Relaxed point defects in Ag2MgGeTe4 (I-4)

Each is one defect in a periodic cell, named by the atoms that it adds and removes. Nearby atoms may have rearranged, and its site needn't be the most stable one. Unless it was free, the lattice is the bulk crystal's, which may come from another functional.

One Te vacancy (Ag16Ge8Mg8Te31), relaxed in r2SCAN+rVV10:
63
Lattice="-12.74 0 0 0 -12.74 0 19.11 19.11 12.38" pbc="T T T"
Ge -3.155 -9.59 0.003
Ag -6.402 -6.485 0.004
Ge -9.839 -9.93 0.266
Te -8.114 -8.168 1.398
Te -1.594 -8.025 1.406
Te -7.997 -1.632 1.383
Te -4.741 -4.762 1.489
Te 1.714 -4.753 1.479
Te -4.677 1.672 1.506
Te -1.724 -1.829 1.551
Mg 3.319 -6.43 3.025
Ag -6.383 -3.143 3.028
Ag -6.344 3.295 3.004
Mg -3.147 -6.411 3.072
Ag 0.003 -3.347 3.059
Mg -3.235 -0.084 3.073
Mg 3.438 -0.346 3.398
Ag -0.339 3.445 3.404
Te -1.477 1.364 4.649
Te 4.966 1.536 4.643
Te -1.486 -4.916 4.733
Te 4.923 -4.873 4.656
Te -4.857 -1.59 4.723
Te 1.451 -1.642 4.694
Te -4.803 4.805 4.695
Te 1.604 4.834 4.67
Ag -3.133 3.064 6.138
Ge 0.035 -0.064 6.235
Ge 6.4 -0.027 6.202
Ag 3.22 3.105 6.175
Ge 0.057 6.303 6.197
Ge 6.428 6.349 6.165
Ag 3.191 9.454 6.17
Ag 9.566 9.487 6.249
Te 4.887 4.828 7.635
Te 11.256 4.771 7.634
Te 4.842 11.195 7.638
Te 1.566 1.455 7.699
Te 7.936 1.453 7.707
Te 1.567 7.792 7.722
Te 7.91 7.803 7.741
Te 11.249 11.187 7.719
Ag 9.736 6.379 9.249
Mg 6.423 3.197 9.266
Mg 12.782 3.166 9.285
Ag 3.315 6.335 9.318
Mg 12.762 9.481 9.317
Mg 6.461 9.634 9.261
Ag 3.251 12.699 9.298
Ag 9.607 12.697 9.331
Te 8.134 4.741 10.844
Te 14.487 4.672 10.866
Te 4.78 8.077 10.863
Te 11.05 8.082 10.908
Te 8.189 10.951 10.893
Te 14.468 11.036 10.873
Te 4.751 14.38 10.861
Te 11.094 14.4 10.888
Ag 5.995 5.948 12.036
Ag 12.819 6.445 12.237
Ag 6.519 12.688 12.219
Ge 15.905 15.814 12.361
Ge 9.557 15.895 12.368
